Relaxed surfaces of TiAlAu (P63/mmc)

Miller indices refer to the conventional cell with roughly a = 4.4 Å, c = 5.8 Å. A slab's termination, or an adsorbate's site, needn't be the most stable one. Unless it was free, the lattice is the bulk crystal's, which may come from another functional.

A (0001) slab (8 Al, 8 Au and 8 Ti atoms), relaxed in r2SCAN with the first 12 atoms held:
24
Lattice="4.4144 0 0 0 7.616 0 0 0 24.9274" pbc="T T F"
Ti 0 0 10.272
Ti 2.207 3.808 10.272
Au 2.207 1.269 11.733
Al 0 2.534 11.733
Au 0 5.077 11.733
Al 2.207 6.342 11.733
Ti 0 0 13.194
Ti 2.207 3.808 13.194
Al 2.207 1.274 14.655
Au 0 2.539 14.655
Al 0 5.082 14.655
Au 2.207 6.347 14.655
Ti 2.207 3.8 7.632
Ti 0 7.608 7.632
Au 0 2.536 8.395
Au 2.207 6.344 8.395
Al 2.207 1.267 9.013
Al 0 5.075 9.013
Ti 0 0.001 16.199
Ti 2.207 3.809 16.199
Au 2.207 1.273 17.357
Au 0 5.081 17.357
Al 0 2.54 17.535
Al 2.207 6.348 17.535

A (0001) slab (16 Al, 16 Au and 16 Ti atoms), relaxed in r2SCAN:
48
Lattice="4.4144 0 0 0 15.2321 0 0 0 26.3884" pbc="T T F"
Ti 0 0.03 7.706
Ti 2.207 11.402 7.705
Au 2.207 13.96 8.365
Au 0 10.16 8.741
Au 0 2.535 8.927
Al 0 5.072 8.904
Al 2.207 8.859 8.931
Al 2.207 1.242 8.993
Al 0 12.722 8.99
Au 2.207 6.328 9.079
Ti 2.207 3.805 10.213
Ti 0 7.65 10.202
Ti 2.207 11.439 10.332
Ti 0 15.196 10.343
Au 2.207 1.257 11.68
Au 2.207 8.885 11.734
Au 0 12.698 11.661
Al 0 2.541 11.814
Au 0 5.085 11.753
Al 2.207 6.342 11.812
Al 0 10.153 11.788
Al 2.207 13.958 11.934
Ti 2.207 3.783 13.143
Ti 0 0.026 13.245
Ti 0 7.638 13.156
Ti 2.207 11.403 13.232
Al 0 5.083 14.454
Al 2.207 1.268 14.574
Al 2.207 8.887 14.6
Al 0 12.699 14.576
Au 2.207 13.956 14.635
Au 0 2.552 14.708
Au 2.207 6.342 14.727
Au 0 10.155 14.655
Ti 2.207 3.844 16.045
Ti 0 7.601 16.057
Ti 0 0.003 16.175
Ti 2.207 11.39 16.187
Au 0 12.712 17.309
Al 0 2.566 17.395
Al 2.207 6.318 17.399
Au 2.207 1.273 17.461
Al 0 10.181 17.458
Al 2.207 13.969 17.484
Au 2.207 8.881 17.648
Au 0 5.08 18.023
Ti 2.207 3.778 18.682
Ti 0 7.638 18.684

A (10-12) slab (12 Al, 12 Au and 12 Ti atoms), relaxed in r2SCAN:
36
Lattice="4.4144 0 0 0 9.5999 0 0 0 27.0639" pbc="T T F"
Al 2.207 0.059 7.444
Au 0 4.899 7.625
Ti 0 1.84 7.8
Ti 2.207 6.66 7.829
Al 2.207 3.686 8.018
Au 0 8.537 8.056
Au 2.207 1.679 9.686
Al 0 6.54 9.722
Ti 0 3.53 10.017
Ti 2.207 8.34 10.02
Au 2.207 5.452 10.438
Al 0 0.68 10.479
Au 0 8.221 11.949
Al 2.207 3.425 11.953
Ti 2.207 0.537 12.416
Ti 0 5.314 12.41
Au 0 2.422 12.749
Al 2.207 7.24 12.751
Al 0 0.412 14.313
Au 2.207 5.23 14.316
Ti 0 7.116 14.648
Ti 2.207 2.338 14.654
Al 0 4.227 15.11
Au 2.207 9.032 15.116
Au 0 2.201 16.627
Al 2.207 6.973 16.586
Ti 2.207 4.123 17.046
Ti 0 8.912 17.044
Al 2.207 1.112 17.343
Au 0 5.973 17.377
Al 0 3.966 19.045
Au 2.207 8.715 19.009
Ti 0 0.992 19.235
Ti 2.207 5.812 19.264
Au 2.207 2.753 19.438
Al 0 7.593 19.62

A (10-13) slab (28 Al, 28 Au and 28 Ti atoms), relaxed in r2SCAN with the first 30 atoms held:
84
Lattice="8.8029 0 0 2.1618 12.862 0 0 0 26.7029" pbc="T T F"
Al 4.371 8.411 11.545
Al 8.773 8.411 11.545
Ti 4.376 5.477 11.688
Ti 8.777 5.477 11.688
Al 4.38 2.542 11.832
Al 8.781 2.542 11.832
Au 2.179 3.679 12.411
Au 6.581 3.679 12.411
Ti 2.188 0.747 12.556
Ti 6.589 0.747 12.556
Au 4.358 10.677 12.701
Au 8.76 10.677 12.701
Al 2.157 11.813 13.28
Al 6.559 11.813 13.28
Ti 2.162 8.879 13.424
Ti 6.563 8.879 13.424
Al 2.166 5.945 13.567
Al 6.568 5.945 13.567
Au 4.367 7.081 14.147
Au 8.768 7.081 14.147
Ti 4.376 4.149 14.291
Ti 8.777 4.149 14.291
Au 4.384 1.217 14.436
Au 8.786 1.217 14.436
Al 2.183 2.353 15.016
Al 6.585 2.353 15.016
Ti 4.35 12.281 15.159
Ti 8.751 12.281 15.159
Al 4.354 9.347 15.303
Al 8.755 9.347 15.303
Ti 2.177 3.154 7.655
Ti 6.579 3.154 7.655
Au 2.187 0.231 7.78
Au 6.588 0.231 7.78
Al 4.385 1.501 8.209
Al 8.786 1.501 8.209
Ti 2.156 11.449 8.329
Ti 6.557 11.449 8.329
Al 2.161 8.483 8.47
Al 6.562 8.483 8.47
Au 4.362 9.719 8.81
Au 8.763 9.719 8.81
Au 4.373 4.037 8.923
Au 8.775 4.037 8.923
Ti 4.37 6.798 9.12
Ti 8.772 6.798 9.12
Al 2.173 4.931 9.915
Al 6.575 4.931 9.915
Ti 2.177 2.062 10.011
Ti 6.579 2.062 10.011
Al 4.35 11.908 10.203
Al 8.752 11.908 10.203
Au 4.388 0.292 10.641
Au 8.79 0.292 10.641
Ti 2.159 10.222 10.808
Ti 6.56 10.222 10.808
Au 2.172 7.282 10.925
Au 6.573 7.282 10.925
Au 2.151 10.509 15.84
Au 6.553 10.509 15.84
Ti 2.163 7.563 16.026
Ti 6.564 7.563 16.026
Au 2.177 4.66 16.114
Au 6.578 4.66 16.114
Al 4.381 5.867 16.633
Al 8.782 5.867 16.633
Ti 4.375 2.81 16.953
Ti 8.776 2.81 16.953
Al 6.542 12.767 17.092
Al 10.943 12.767 17.092
Au 2.176 1.102 17.534
Au 6.578 1.102 17.534
Ti 4.338 11.012 17.696
Ti 8.74 11.012 17.696
Au 4.352 8.07 18.013
Au 8.753 8.07 18.013
Al 2.149 9.33 18.329
Al 6.55 9.33 18.329
Ti 2.168 6.349 18.485
Ti 6.569 6.349 18.485
Al 2.171 3.427 18.673
Al 6.572 3.427 18.673
Au 4.37 4.742 18.989
Au 8.771 4.742 18.989

A (11-24) slab (20 Al, 20 Au and 20 Ti atoms), relaxed in r2SCAN:
60
Lattice="7.616 0 0 0 10.5878 0 0 0 25.6648" pbc="T T F"
Al 1.321 0.792 7.471
Ti 0.016 3.514 7.503
Al 6.295 6.086 7.471
Ti 7.6 8.807 7.503
Au 6.387 0.821 7.586
Au 1.229 6.115 7.586
Ti 3.846 0.197 8.546
Au 2.536 2.802 8.528
Al 5.056 2.851 8.485
Ti 3.77 5.491 8.546
Al 2.56 8.144 8.485
Au 5.08 8.096 8.528
Ti 7.584 2.066 9.8
Al 1.292 4.638 9.85
Au 6.339 4.681 9.816
Ti 0.032 7.36 9.8
Al 6.324 9.932 9.85
Au 1.277 9.975 9.816
Al 2.528 1.247 11.014
Au 5.069 1.267 10.985
Ti 3.831 3.922 10.97
Al 5.088 6.541 11.014
Au 2.547 6.561 10.985
Ti 3.785 9.216 10.97
Ti 7.603 0.455 12.242
Au 1.286 3.109 12.209
Al 6.353 3.105 12.215
Ti 0.013 5.749 12.242
Al 1.263 8.399 12.215
Au 6.33 8.403 12.209
Ti 3.821 2.296 13.423
Al 2.545 4.939 13.449
Ti 3.795 7.59 13.423
Al 5.071 10.233 13.449
Au 5.094 4.935 13.456
Au 2.522 10.229 13.456
Al 1.28 1.503 14.651
Au 6.354 1.483 14.68
Ti 0.023 4.122 14.695
Au 1.262 6.777 14.68
Al 6.336 6.797 14.651
Ti 7.593 9.416 14.695
Au 2.531 3.363 15.849
Al 5.1 3.407 15.816
Al 2.517 8.7 15.816
Au 5.085 8.657 15.849
Ti 3.84 0.684 15.865
Ti 3.776 5.978 15.865
Ti 7.577 2.554 17.119
Au 6.344 5.243 17.136
Ti 0.039 7.848 17.119
Au 1.272 10.537 17.136
Al 1.249 5.193 17.181
Al 6.367 10.487 17.181
Au 5.037 1.929 18.08
Au 2.579 7.223 18.08
Al 2.487 1.958 18.194
Ti 3.825 4.532 18.163
Al 5.13 7.252 18.194
Ti 3.791 9.825 18.163
